Hexagonal Zr2As from first principles

Zr2As was derived from Ti2As (P-62m; itself a constructed crystal) by replacing Ti by Zr.

How was it computed?
We optimised the atoms and lattice with plane-wave r2SCAN in our DFT code, keeping the symmetry. For comparison we relaxed it with the hybrid HSE06 (our DFT code), PBEsol (our DFT code) and the machine-learned potential PET-MAD-S 1.6.

Computing times, on virtual CPUs of a shared AMD EPYC server
Method | k-points | One run
r2SCAN (our DFT code) | 6×6×9 | 75 s on 1 CPU
PBEsol (our DFT code) | 6×6×9 | 49 s on 1 CPU
LAK (VASP) | 6×6×9 | not given
HSE06 (our DFT code) | 6×6×9 | 63 s on 8 CPUs
PET-MAD-S 1.6 | n/a | under 1 s on 1 CPU
One run is the wall time to compute the 9-atom cell from scratch, at fixed geometry with those k-points, plus any analysis of its bands, orbitals and charges, which differs between methods.

HSE06 tends to make a metal's bands too wide and its moments too large, so a GGA is often nearer to measurement. The density of states is a broadened average over interpolated bands, and can be 20% or more from the value at the Fermi level itself.

What does the calculation predict?
Property | r2SCAN | HSE06 | PBEsol | PET-MAD-S 1.6
Formation energy (eV/atom) | −1.017 | −1.054 | −0.970 | −1.045
Volume per atom (Å³) | 19.89 | 19.64 | 19.31 | 20.00
Bulk modulus (GPa) | n/a | 140 | n/a | 120
Density of states at E_F (states/eV per atom) | 0.81 | 0.54 | 0.85 | n/a
Shear modulus (GPa) | n/a | 74 | n/a | 57
Debye temperature from elasticity (K) | n/a | 393 | n/a | 347
Highest phonon at Γ (cm⁻¹) | n/a | 301 | n/a | 264

It has no band gap in r2SCAN, and the states at the Fermi level are mainly Zr d. It has none in HSE06 either.

What is known of its stability?
At 0 K, HSE06 finds no imaginary vibration at the zone centre.

Where are the atoms?
The crystal is hexagonal (P-62m). Its primitive cell in extended XYZ format, in Å:
9
Lattice="7.3373 0 0 -3.6686 6.3543 0 0 0 3.8396" pbc="T T T"
Zr -2.168 3.754 0
Zr 4.335 0 0
Zr 1.501 2.6 0
Zr -0.936 1.622 1.92
Zr 1.872 0 1.92
Zr 2.732 4.733 1.92
As 0 0 0
As 3.669 2.118 1.92
As 0 4.236 1.92